Relaxed structures from a DFT study of Si on Ru's site at the basal ⟨a⟩ edge dislocation in Ru (P63/mmc)

They can include metastable forms and reference structures, such as a clean host or a free molecule. Learned potentials proposed many of the starting structures, and made any amorphous part.

The defect in the dipole's cell (Ru743Si), relaxed in PBEsol with the first 502 atoms held:
744
Lattice="41.8698 0 0 0.0729 25.5336 2.3305 0 0 9.3219" pbc="T T T"
Ru 9.901 5.577 0.554
Ru 4.471 1.298 0.74
Ru 15.733 1.311 0.733
Ru 7.262 1.406 0.698
Ru 10.095 1.443 0.69
Ru 12.938 1.419 0.696
Ru 4.173 5.471 0.749
Ru 16.022 5.474 0.738
Ru 7.103 5.578 0.681
Ru 13.245 5.621 0.669
Ru 37.989 0.869 0.803
Ru 21.319 1.009 0.784
Ru 40.768 1.008 0.784
Ru 1.676 1.15 0.764
Ru 18.534 1.159 0.763
Ru 29.698 4.915 0.788
Ru 32.416 4.92 0.789
Ru 26.981 4.971 0.786
Ru 35.134 4.976 0.785
Ru 24.264 5.072 0.781
Ru 37.849 5.077 0.781
Ru 21.541 5.201 0.775
Ru 40.57 5.202 0.775
Ru 1.43 5.335 0.768
Ru 18.815 5.339 0.767
Ru 8.628 3.496 1.405
Ru 11.547 3.532 1.365
Ru 0.19 3.17 1.537
Ru 20.036 3.173 1.536
Ru 2.963 3.311 1.514
Ru 17.249 3.324 1.504
Ru 5.788 3.47 1.456
Ru 14.428 3.473 1.461
Ru 31.063 7.032 1.546
Ru 25.691 7.139 1.548
Ru 28.376 7.061 1.546
Ru 33.751 7.065 1.547
Ru 36.436 7.144 1.549
Ru 38.963 11.541 1.546
Ru 28.304 2.821 1.577
Ru 31.051 2.791 1.58
Ru 33.801 2.825 1.576
Ru 25.554 2.906 1.566
Ru 36.548 2.911 1.566
Ru 22.799 3.031 1.552
Ru 39.3 3.033 1.553
Ru 23.013 7.254 1.551
Ru 39.115 7.257 1.551
Ru 20.35 7.39 1.56
Ru 41.782 7.389 1.557
Ru 2.553 7.53 1.575
Ru 17.712 7.539 1.58
Ru 5.15 7.698 1.622
Ru 15.136 7.723 1.636
Ru 20.576 11.691 1.563
Ru 41.578 11.687 1.561
Ru 2.316 11.837 1.58
Ru 17.971 11.848 1.583
Ru 4.92 11.984 1.602
Ru 15.368 11.998 1.605
Ru 7.533 12.089 1.621
Ru 10.146 12.115 1.636
Ru 12.755 12.094 1.623
Ru 41.43 16 1.55
Ru 2.19 16.139 1.56
Ru 18.112 16.15 1.561
Ru 4.835 16.262 1.568
Ru 7.493 16.35 1.574
Ru 15.468 16.273 1.569
Ru 10.153 16.38 1.577
Ru 12.812 16.356 1.575
Ru 7.663 7.888 1.708
Ru 12.62 7.874 1.74
Ru 10.159 7.818 1.769
Ru 11.422 5.6 2.842
Ru 8.68 5.588 2.918
Ru 8.665 1.425 3.028
Ru 11.523 1.447 3.008
Ru 14.332 1.374 3.049
Ru 5.598 5.536 3.048
Ru 36.601 0.806 3.144
Ru 22.711 0.936 3.125
Ru 39.378 0.937 3.123
Ru 0.287 1.079 3.105
Ru 19.927 1.083 3.104
Ru 3.072 1.224 3.084
Ru 17.135 1.235 3.081
Ru 5.876 1.366 3.051
Ru 28.34 4.937 3.118
Ru 31.057 4.91 3.119
Ru 33.775 4.941 3.117
Ru 25.622 5.018 3.114
Ru 36.492 5.023 3.114
Ru 22.904 5.135 3.109
Ru 39.209 5.138 3.109
Ru 0.062 5.268 3.103
Ru 20.179 5.269 3.102
Ru 2.804 5.402 3.094
Ru 17.424 5.408 3.087
Ru 14.637 5.551 3.055
Ru 36.386 9.271 3.089
Ru 23.11 9.389 3.096
Ru 39.031 9.393 3.096
Ru 20.483 9.535 3.108
Ru 41.662 9.532 3.106
Ru 2.405 9.682 3.123
Ru 17.877 9.694 3.126
Ru 41.514 13.845 3.095
Ru 2.259 13.991 3.11
Ru 18.035 14.002 3.112
Ru 4.883 14.128 3.126
Ru 15.413 14.139 3.127
Ru 7.516 14.218 3.138
Ru 12.781 14.225 3.141
Ru 10.149 14.255 3.145
Ru 41.309 18.143 3.099
Ru 2.106 18.274 3.105
Ru 18.208 18.285 3.106
Ru 4.784 18.389 3.108
Ru 15.529 18.399 3.109
Ru 7.47 18.469 3.11
Ru 10.157 18.503 3.111
Ru 12.845 18.476 3.11
Ru 41.029 22.362 3.119
Ru 1.918 22.499 3.104
Ru 18.419 22.509 3.104
Ru 4.67 22.621 3.091
Ru 15.664 22.633 3.09
Ru 7.418 22.709 3.08
Ru 10.166 22.745 3.076
Ru 12.916 22.717 3.08
Ru 4.992 9.849 3.151
Ru 15.295 9.866 3.158
Ru 7.577 9.971 3.202
Ru 10.145 9.992 3.228
Ru 12.716 9.982 3.209
Ru 10.095 3.496 3.707
Ru 12.965 3.523 3.729
Ru 4.374 3.387 3.818
Ru 15.847 3.402 3.819
Ru 7.219 3.535 3.766
Ru 6.004 24.78 3.836
Ru 14.339 24.794 3.835
Ru 8.776 24.852 3.818
Ru 11.563 24.857 3.816
Ru 32.426 2.8 3.909
Ru 26.929 2.857 3.902
Ru 35.174 2.863 3.902
Ru 24.178 2.965 3.89
Ru 37.924 2.969 3.89
Ru 21.42 3.101 3.875
Ru 40.679 3.101 3.876
Ru 1.574 3.241 3.858
Ru 18.645 3.248 3.851
Ru 29.719 7.038 3.877
Ru 32.407 7.041 3.877
Ru 27.032 7.095 3.877
Ru 35.094 7.098 3.878
Ru 24.351 7.192 3.88
Ru 37.776 7.198 3.88
Ru 21.679 7.32 3.885
Ru 40.451 7.322 3.884
Ru 1.236 7.458 3.894
Ru 19.028 7.463 3.896
Ru 3.858 7.61 3.922
Ru 16.419 7.627 3.931
Ru 40.271 11.614 3.884
Ru 1.012 11.762 3.901
Ru 19.273 11.769 3.903
Ru 3.618 11.914 3.922
Ru 16.671 11.926 3.925
Ru 6.225 12.043 3.942
Ru 14.065 12.057 3.946
Ru 0.873 16.07 3.886
Ru 3.511 16.205 3.895
Ru 16.792 16.215 3.895
Ru 6.163 16.311 3.901
Ru 14.141 16.321 3.902
Ru 8.823 16.374 3.906
Ru 11.482 16.376 3.906
Ru 0.649 20.329 3.881
Ru 3.369 20.455 3.876
Ru 16.955 20.466 3.876
Ru 6.086 20.557 3.871
Ru 8.803 20.618 3.868
Ru 11.521 20.618 3.868
Ru 14.239 20.567 3.871
Ru 39.541 24.381 3.892
Ru 0.451 24.524 3.873
Ru 19.899 24.53 3.872
Ru 3.228 24.663 3.855
Ru 17.116 24.674 3.852
Ru 6.408 7.809 3.983
Ru 13.884 7.835 4.021
Ru 8.841 12.116 3.961
Ru 11.449 12.112 3.962
Ru 8.9 7.882 4.086
Ru 11.399 7.853 4.086
Ru 10.269 5.571 5.209
Ru 13.051 5.58 5.301
Ru 21.319 1.009 5.445
Ru 40.768 1.008 5.445
Ru 1.677 1.151 5.426
Ru 18.533 1.158 5.423
Ru 4.471 1.296 5.399
Ru 15.732 1.314 5.398
Ru 7.263 1.408 5.362
Ru 10.099 1.441 5.35
Ru 12.938 1.415 5.354
Ru 29.699 4.918 5.45
Ru 32.417 4.917 5.449
Ru 26.981 4.971 5.446
Ru 35.133 4.976 5.447
Ru 24.264 5.072 5.442
Ru 37.85 5.078 5.442
Ru 21.542 5.2 5.436
Ru 40.57 5.203 5.437
Ru 1.424 5.335 5.429
Ru 18.805 5.34 5.428
Ru 4.2 5.466 5.408
Ru 16.055 5.485 5.403
Ru 6.974 5.611 5.356
Ru 37.711 9.328 5.423
Ru 21.794 9.461 5.431
Ru 40.349 9.462 5.431
Ru 1.101 9.605 5.444
Ru 19.177 9.613 5.447
Ru 40.21 13.77 5.416
Ru 0.951 13.918 5.433
Ru 19.341 13.926 5.434
Ru 3.57 14.062 5.449
Ru 0.77 18.21 5.434
Ru 3.444 18.335 5.437
Ru 16.87 18.346 5.438
Ru 6.126 18.435 5.439
Ru 14.188 18.442 5.44
Ru 8.813 18.493 5.441
Ru 11.502 18.498 5.441
Ru 0.54 22.431 5.442
Ru 19.799 22.439 5.442
Ru 3.295 22.563 5.428
Ru 17.041 22.574 5.428
Ru 6.044 22.671 5.416
Ru 8.793 22.734 5.408
Ru 11.54 22.739 5.406
Ru 14.29 22.681 5.415
Ru 37.99 0.869 5.463
Ru 3.703 9.761 5.466
Ru 16.585 9.782 5.469
Ru 6.28 9.925 5.505
Ru 14.003 9.938 5.516
Ru 16.725 14.076 5.45
Ru 6.198 14.183 5.463
Ru 8.833 14.246 5.474
Ru 14.098 14.19 5.466
Ru 11.465 14.251 5.474
Ru 39.644 22.291 5.46
Ru 8.864 9.995 5.552
Ru 11.425 9.997 5.553
Ru 8.654 3.524 6.037
Ru 5.778 3.46 6.131
Ru 11.563 3.492 6.06
Ru 14.411 3.491 6.104
Ru 10.173 24.868 6.145
Ru 28.303 2.821 6.237
Ru 31.052 2.791 6.241
Ru 33.8 2.825 6.238
Ru 25.555 2.905 6.227
Ru 36.549 2.911 6.227
Ru 22.8 3.03 6.213
Ru 39.301 3.033 6.214
Ru 0.189 3.17 6.199
Ru 20.034 3.174 6.195
Ru 2.968 3.313 6.171
Ru 17.253 3.323 6.17
Ru 31.063 7.032 6.207
Ru 25.691 7.139 6.209
Ru 28.375 7.061 6.207
Ru 33.75 7.065 6.208
Ru 36.436 7.144 6.209
Ru 23.013 7.254 6.212
Ru 39.115 7.258 6.212
Ru 20.35 7.39 6.219
Ru 41.782 7.389 6.219
Ru 2.556 7.528 6.234
Ru 17.717 7.541 6.242
Ru 38.963 11.541 6.207
Ru 20.576 11.691 6.224
Ru 41.578 11.687 6.222
Ru 2.316 11.837 6.241
Ru 17.971 11.849 6.244
Ru 41.43 15.999 6.211
Ru 2.19 16.139 6.221
Ru 18.112 16.15 6.222
Ru 4.835 16.262 6.229
Ru 7.493 16.349 6.235
Ru 15.468 16.273 6.23
Ru 10.152 16.38 6.238
Ru 12.812 16.356 6.235
Ru 41.158 20.264 6.215
Ru 2.01 20.394 6.209
Ru 18.316 20.404 6.209
Ru 4.727 20.509 6.204
Ru 15.597 20.52 6.204
Ru 7.445 20.594 6.2
Ru 10.162 20.626 6.198
Ru 12.879 20.6 6.2
Ru 21.291 24.456 6.213
Ru 40.931 24.453 6.213
Ru 1.84 24.595 6.194
Ru 18.507 24.604 6.193
Ru 4.617 24.726 6.174
Ru 15.727 24.736 6.174
Ru 7.388 24.823 6.159
Ru 12.949 24.831 6.153
Ru 5.148 7.696 6.282
Ru 15.139 7.734 6.302
Ru 4.92 11.984 6.263
Ru 15.369 11.998 6.266
Ru 7.533 12.088 6.28
Ru 10.145 12.115 6.297
Ru 12.755 12.094 6.286
Ru 10.139 7.82 6.431
Ru 7.669 7.877 6.381
Ru 12.633 7.89 6.387
Ru 8.727 5.606 7.514
Ru 11.46 5.591 7.553
Ru 3.073 1.223 7.745
Ru 17.135 1.237 7.741
Ru 5.872 1.363 7.715
Ru 8.673 1.441 7.674
Ru 11.529 1.432 7.689
Ru 14.325 1.382 7.705
Ru 5.578 5.539 7.727
Ru 14.614 5.551 7.693
Ru 7.418 22.709 7.742
Ru 10.167 22.744 7.737
Ru 12.915 22.716 7.74
Ru 36.601 0.808 7.803
Ru 22.712 0.935 7.785
Ru 39.378 0.937 7.785
Ru 0.286 1.079 7.766
Ru 19.926 1.083 7.765
Ru 28.34 4.937 7.779
Ru 31.057 4.91 7.78
Ru 33.775 4.941 7.779
Ru 25.622 5.018 7.775
Ru 36.492 5.023 7.775
Ru 22.904 5.135 7.77
Ru 39.209 5.138 7.77
Ru 0.06 5.268 7.764
Ru 20.178 5.269 7.763
Ru 2.807 5.401 7.752
Ru 17.427 5.41 7.752
Ru 36.386 9.271 7.75
Ru 23.109 9.389 7.757
Ru 39.031 9.393 7.757
Ru 20.483 9.535 7.768
Ru 41.662 9.532 7.768
Ru 2.405 9.682 7.783
Ru 17.878 9.694 7.788
Ru 4.992 9.846 7.812
Ru 15.296 9.871 7.82
Ru 41.515 13.844 7.756
Ru 2.259 13.991 7.771
Ru 18.035 14.002 7.772
Ru 4.883 14.127 7.786
Ru 15.413 14.14 7.789
Ru 7.516 14.219 7.8
Ru 12.781 14.225 7.801
Ru 10.149 14.255 7.806
Ru 41.309 18.143 7.761
Ru 2.105 18.275 7.767
Ru 18.207 18.285 7.767
Ru 4.785 18.389 7.769
Ru 15.53 18.399 7.77
Ru 7.469 18.47 7.771
Ru 10.158 18.503 7.772
Ru 12.845 18.476 7.771
Ru 41.028 22.362 7.781
Ru 1.919 22.499 7.765
Ru 18.419 22.508 7.765
Ru 4.671 22.622 7.751
Ru 15.664 22.633 7.752
Ru 7.572 9.978 7.861
Ru 10.147 9.992 7.889
Ru 12.711 9.979 7.872
Ru 7.233 3.523 8.403
Ru 10.09 3.501 8.373
Ru 12.978 3.547 8.415
Ru 21.419 3.101 8.536
Ru 40.678 3.101 8.538
Ru 1.576 3.241 8.517
Ru 18.647 3.249 8.515
Ru 4.365 3.387 8.488
Ru 15.836 3.402 8.469
Ru 29.719 7.039 8.538
Ru 32.407 7.04 8.538
Ru 27.032 7.094 8.539
Ru 35.094 7.1 8.539
Ru 24.351 7.193 8.541
Ru 37.776 7.197 8.541
Ru 21.679 7.32 8.545
Ru 40.451 7.322 8.545
Ru 40.271 11.614 8.545
Ru 0.873 16.071 8.547
Ru 0.649 20.33 8.542
Ru 3.37 20.455 8.537
Ru 16.956 20.466 8.537
Ru 6.086 20.557 8.532
Ru 8.803 20.615 8.529
Ru 11.521 20.622 8.529
Ru 14.238 20.566 8.532
Ru 0.45 24.524 8.534
Ru 19.899 24.531 8.533
Ru 3.229 24.663 8.515
Ru 17.116 24.675 8.513
Ru 6.003 24.781 8.498
Ru 8.778 24.85 8.479
Ru 14.338 24.793 8.495
Ru 11.565 24.858 8.479
Ru 32.425 2.8 8.572
Ru 26.929 2.857 8.563
Ru 35.175 2.863 8.563
Ru 24.178 2.964 8.551
Ru 37.923 2.969 8.551
Ru 1.237 7.458 8.554
Ru 19.03 7.463 8.559
Ru 3.858 7.607 8.583
Ru 16.42 7.631 8.595
Ru 1.012 11.762 8.562
Ru 19.273 11.769 8.564
Ru 3.618 11.912 8.583
Ru 16.671 11.928 8.587
Ru 6.224 12.047 8.604
Ru 8.841 12.112 8.62
Ru 11.449 12.118 8.625
Ru 14.064 12.053 8.607
Ru 3.511 16.204 8.556
Ru 16.792 16.216 8.557
Ru 6.163 16.312 8.562
Ru 14.141 16.32 8.564
Ru 8.823 16.373 8.567
Ru 11.483 16.377 8.567
Ru 39.541 24.382 8.554
Ru 6.411 7.811 8.66
Ru 13.888 7.837 8.66
Ru 8.905 7.877 8.739
Ru 11.405 7.865 8.753
Ru 37.71 9.328 10.084
Ru 21.794 9.461 10.093
Ru 40.349 9.461 10.092
Ru 1.102 9.605 10.105
Ru 19.177 9.613 10.107
Ru 3.701 9.763 10.126
Ru 16.581 9.779 10.133
Ru 40.21 13.77 10.077
Ru 0.951 13.918 10.094
Ru 19.341 13.926 10.095
Ru 3.57 14.063 10.11
Ru 16.725 14.075 10.112
Ru 6.198 14.181 10.124
Ru 8.833 14.248 10.134
Ru 11.465 14.249 10.136
Ru 14.098 14.192 10.126
Ru 0.77 18.21 10.094
Ru 3.444 18.335 10.098
Ru 16.87 18.346 10.099
Ru 6.126 18.434 10.101
Ru 14.188 18.444 10.101
Ru 8.813 18.495 10.102
Ru 11.502 18.497 10.102
Ru 39.642 22.291 10.123
Ru 0.54 22.431 10.102
Ru 19.8 22.439 10.104
Ru 3.295 22.563 10.089
Ru 17.041 22.575 10.089
Ru 6.044 22.671 10.077
Ru 8.793 22.735 10.068
Ru 11.541 22.739 10.069
Ru 14.289 22.68 10.076
Ru 6.283 9.923 10.167
Ru 14.004 9.938 10.177
Ru 8.863 10.001 10.21
Ru 11.424 9.991 10.218
Ru 4.617 24.724 10.837
Ru 15.725 24.739 10.833
Ru 7.392 24.823 10.816
Ru 12.953 24.833 10.817
Ru 10.167 24.869 10.807
Ru 41.159 20.264 10.876
Ru 2.01 20.394 10.87
Ru 18.316 20.404 10.87
Ru 4.728 20.509 10.865
Ru 15.597 20.52 10.865
Ru 7.445 20.593 10.861
Ru 10.162 20.626 10.859
Ru 12.88 20.6 10.861
Ru 21.292 24.456 10.874
Ru 40.932 24.453 10.874
Ru 1.84 24.595 10.855
Ru 18.506 24.604 10.854
Ru 26.884 0.741 0.819
Ru 29.655 0.665 0.826
Ru 32.437 0.671 0.829
Ru 35.21 0.751 0.818
Ru 24.102 0.867 0.801
Ru 28.436 11.297 1.527
Ru 31.072 11.264 1.522
Ru 33.709 11.306 1.527
Ru 25.805 11.397 1.536
Ru 36.34 11.409 1.536
Ru 23.187 11.54 1.55
Ru 28.522 15.519 1.485
Ru 31.059 15.49 1.459
Ru 33.633 15.558 1.476
Ru 25.951 15.691 1.51
Ru 36.213 15.703 1.515
Ru 23.357 15.855 1.541
Ru 38.809 15.854 1.537
Ru 20.745 16.006 1.552
Ru 31.054 17.661 2.931
Ru 31.076 13.386 3.042
Ru 33.689 13.446 3.047
Ru 28.585 17.607 3.039
Ru 33.533 17.656 2.974
Ru 26.096 17.821 3.044
Ru 25.492 0.802 3.138
Ru 31.068 9.147 3.086
Ru 28.408 9.175 3.088
Ru 33.73 9.183 3.086
Ru 25.75 9.263 3.091
Ru 28.462 13.42 3.056
Ru 25.852 13.539 3.06
Ru 36.298 13.553 3.061
Ru 23.253 13.696 3.082
Ru 38.903 13.698 3.08
Ru 20.648 13.85 3.097
Ru 36.059 17.844 3.051
Ru 23.509 18.001 3.09
Ru 38.659 18.006 3.088
Ru 20.876 18.149 3.102
Ru 23.955 22.221 3.136
Ru 38.258 22.221 3.14
Ru 21.181 22.366 3.121
Ru 28.275 0.698 3.154
Ru 31.045 0.659 3.158
Ru 33.827 0.706 3.151
Ru 32.575 21.943 3.239
Ru 29.638 21.971 3.194
Ru 26.795 22.059 3.2
Ru 35.451 22.087 3.177
Ru 29.799 15.514 3.8
Ru 32.354 15.524 3.789
Ru 27.212 15.586 3.834
Ru 34.934 15.612 3.831
Ru 29.68 2.794 3.909
Ru 27.119 11.343 3.864
Ru 29.755 11.281 3.854
Ru 32.392 11.28 3.855
Ru 35.024 11.351 3.861
Ru 24.494 11.465 3.875
Ru 37.652 11.474 3.872
Ru 21.88 11.616 3.886
Ru 24.643 15.766 3.863
Ru 37.512 15.778 3.859
Ru 22.049 15.928 3.88
Ru 40.117 15.928 3.875
Ru 19.429 16.079 3.888
Ru 25.144 20.059 3.9
Ru 37.033 20.07 3.901
Ru 22.409 20.202 3.89
Ru 39.799 20.196 3.889
Ru 19.675 20.337 3.882
Ru 28.297 24.1 3.947
Ru 31.112 24.069 3.936
Ru 33.942 24.108 3.939
Ru 25.481 24.229 3.91
Ru 36.751 24.243 3.914
Ru 22.683 24.384 3.891
Ru 28.111 19.945 4
Ru 34.271 19.927 3.962
Ru 30.922 19.921 4.065
Ru 32.291 17.623 5.248
Ru 29.824 17.641 5.293
Ru 27.358 17.697 5.312
Ru 27.078 9.216 5.42
Ru 29.737 9.156 5.415
Ru 32.399 9.159 5.416
Ru 35.059 9.223 5.418
Ru 24.428 9.324 5.425
Ru 29.769 13.415 5.376
Ru 32.382 13.413 5.372
Ru 27.155 13.476 5.392
Ru 34.995 13.493 5.387
Ru 24.553 13.617 5.405
Ru 37.601 13.623 5.402
Ru 21.951 13.772 5.421
Ru 34.79 17.742 5.355
Ru 24.816 17.923 5.404
Ru 37.353 17.929 5.402
Ru 22.2 18.078 5.428
Ru 39.981 18.074 5.427
Ru 19.543 18.218 5.435
Ru 26.881 0.745 5.474
Ru 29.662 0.669 5.491
Ru 32.435 0.676 5.49
Ru 35.214 0.756 5.476
Ru 24.101 0.867 5.462
Ru 34.022 22 5.535
Ru 25.356 22.144 5.482
Ru 36.86 22.154 5.487
Ru 22.569 22.293 5.462
Ru 28.25 22 5.571
Ru 31.131 22.02 5.562
Ru 28.504 15.538 6.144
Ru 31.075 15.516 6.126
Ru 33.64 15.562 6.142
Ru 28.437 11.304 6.186
Ru 31.073 11.272 6.181
Ru 33.708 11.315 6.188
Ru 25.805 11.399 6.2
Ru 36.34 11.408 6.197
Ru 23.186 11.541 6.211
Ru 25.932 15.676 6.188
Ru 36.223 15.693 6.179
Ru 23.352 15.851 6.202
Ru 38.812 15.854 6.199
Ru 20.741 16.005 6.215
Ru 26.531 19.975 6.241
Ru 23.791 20.134 6.228
Ru 38.418 20.131 6.224
Ru 21.036 20.269 6.217
Ru 24.08 24.31 6.231
Ru 38.15 24.313 6.232
Ru 32.577 19.946 6.332
Ru 35.669 19.996 6.258
Ru 29.705 24.071 6.293
Ru 32.548 24.098 6.269
Ru 26.887 24.161 6.25
Ru 35.349 24.173 6.253
Ru 29.84 19.928 6.435
Ru 28.614 17.66 7.607
Ru 31.061 17.703 7.562
Ru 33.538 17.651 7.646
Ru 31.069 9.15 7.746
Ru 28.406 9.176 7.748
Ru 33.728 9.184 7.748
Ru 28.461 13.428 7.715
Ru 31.078 13.399 7.702
Ru 33.687 13.444 7.713
Ru 25.858 13.549 7.732
Ru 36.297 13.557 7.724
Ru 23.255 13.696 7.744
Ru 38.903 13.698 7.741
Ru 26.104 17.837 7.734
Ru 36.056 17.849 7.716
Ru 38.66 18.002 7.749
Ru 28.268 0.699 7.814
Ru 31.052 0.659 7.824
Ru 33.822 0.708 7.819
Ru 25.493 0.801 7.803
Ru 25.752 9.266 7.753
Ru 20.649 13.851 7.759
Ru 23.519 18.004 7.752
Ru 20.876 18.149 7.763
Ru 26.759 22.075 7.823
Ru 35.452 22.076 7.836
Ru 23.962 22.223 7.806
Ru 38.26 22.225 7.8
Ru 21.178 22.367 7.78
Ru 29.673 21.986 7.929
Ru 32.6 22.026 7.883
Ru 29.756 11.278 8.512
Ru 32.39 11.291 8.513
Ru 27.121 11.353 8.523
Ru 35.025 11.356 8.522
Ru 24.495 11.47 8.536
Ru 37.652 11.474 8.533
Ru 21.881 11.616 8.548
Ru 29.794 15.502 8.468
Ru 32.35 15.527 8.462
Ru 27.23 15.62 8.503
Ru 34.928 15.625 8.495
Ru 24.652 15.773 8.527
Ru 37.511 15.776 8.522
Ru 22.052 15.93 8.54
Ru 40.116 15.928 8.536
Ru 19.431 16.079 8.549
Ru 39.792 20.196 8.55
Ru 19.676 20.337 8.544
Ru 29.679 2.792 8.568
Ru 27.931 19.947 8.59
Ru 34.147 19.973 8.598
Ru 25.175 20.071 8.573
Ru 37.056 20.066 8.568
Ru 22.401 20.202 8.551
Ru 28.281 24.117 8.598
Ru 31.125 24.061 8.629
Ru 33.955 24.134 8.597
Ru 25.479 24.239 8.573
Ru 36.752 24.243 8.571
Ru 22.681 24.383 8.551
Ru 31.35 19.967 8.714
Si 29.843 17.683 9.854
Ru 32.211 17.662 9.931
Ru 29.77 13.404 10.038
Ru 32.381 13.405 10.037
Ru 34.995 13.489 10.047
Ru 27.461 17.78 10.023
Ru 34.758 17.76 9.997
Ru 27.077 9.216 10.079
Ru 29.738 9.166 10.075
Ru 32.399 9.158 10.075
Ru 35.06 9.222 10.079
Ru 24.428 9.324 10.085
Ru 27.156 13.476 10.052
Ru 24.556 13.62 10.066
Ru 37.599 13.628 10.064
Ru 21.953 13.775 10.082
Ru 24.849 17.928 10.056
Ru 37.34 17.936 10.067
Ru 22.209 18.079 10.087
Ru 39.98 18.073 10.087
Ru 19.543 18.218 10.097
Ru 36.864 22.152 10.147
Ru 22.565 22.294 10.118
Ru 28.202 22.011 10.181
Ru 34.035 22.039 10.196
Ru 25.368 22.147 10.158
Ru 31.135 21.948 10.271
Ru 26.605 20.009 10.929
Ru 35.632 20.009 10.905
Ru 23.771 20.129 10.888
Ru 38.431 20.13 10.887
Ru 21.041 20.268 10.877
Ru 29.696 24.079 10.93
Ru 32.536 24.068 10.949
Ru 26.889 24.163 10.921
Ru 35.354 24.18 10.917
Ru 24.078 24.308 10.892
Ru 38.149 24.313 10.892
Ru 29.402 19.808 10.956
Ru 32.871 19.884 11.011
